Relaxed crystal structures

BaAl2O4 (P-31m), relaxed in r2SCAN:
{"group": "P-31m", "cell": {"a": 5.311, "c": 8.299}, "sites": [["Ba", "1a", 0, 0, 0], ["Ba", "1b", 0, 0, 0.5], ["Al", "4h", "1/3", "2/3", 0.2103], ["O", "2c", "1/3", "2/3", 0], ["O", "6k", 0.3715, 0, 0.2743]]}

Ba3CaAl8O16 (P-31m), relaxed in r2SCAN:
{"group": "P-31m", "cell": {"a": 5.265, "c": 15.864}, "sites": [["Ca", "1a", 0, 0, 0], ["Ba", "1b", 0, 0, 0.5], ["Ba", "2e", 0, 0, 0.2386], ["Al", "4h", "1/3", "2/3", 0.1261], ["Al", "4h", "1/3", "2/3", 0.3465], ["O", "4h", "1/3", "2/3", 0.2364], ["O", "6k", 0.3555, 0, 0.0945], ["O", "6k", 0.6316, 0, 0.3805]]}

RaBa3Al8O16 (P-31m), relaxed in r2SCAN:
{"group": "P-31m", "cell": {"a": 5.32, "c": 16.782}, "sites": [["Ra", "1a", 0, 0, 0], ["Ba", "1b", 0, 0, 0.5], ["Ba", "2e", 0, 0, 0.2527], ["Al", "4h", "1/3", "2/3", 0.1492], ["Al", "4h", "1/3", "2/3", 0.3571], ["O", "4h", "1/3", "2/3", 0.2531], ["O", "6k", 0.3746, 0, 0.1172], ["O", "6k", 0.628, 0, 0.3887]]}

BaAl2O4 (P-31m), relaxed in r2SCANh:
{"group": "P-31m", "cell": {"a": 5.299, "c": 8.288}, "sites": [["Ba", "1a", 0, 0, 0], ["Ba", "1b", 0, 0, 0.5], ["Al", "4h", "1/3", "2/3", 0.21], ["O", "2c", "1/3", "2/3", 0], ["O", "6k", 0.3716, 0, 0.274]]}

BaAl2O4 (P212121), relaxed in r2SCAN:
{"group": "P2_12_12_1", "cell": {"a": 5.226, "b": 8.827, "c": 9.04}, "sites": [["Ba", "4a", 0.0042, 0.004, 0.2477], ["Al", "4a", 0.0122, 0.3086, 0.5817], ["Al", "4a", 0.0154, 0.6993, 0.5834], ["O", "4a", 0.0705, 0.5038, 0.5791], ["O", "4a", 0.1416, 0.7634, 0.7518], ["O", "4a", 0.1826, 0.7734, 0.431], ["O", "4a", 0.1855, 0.775, 0.071]]}
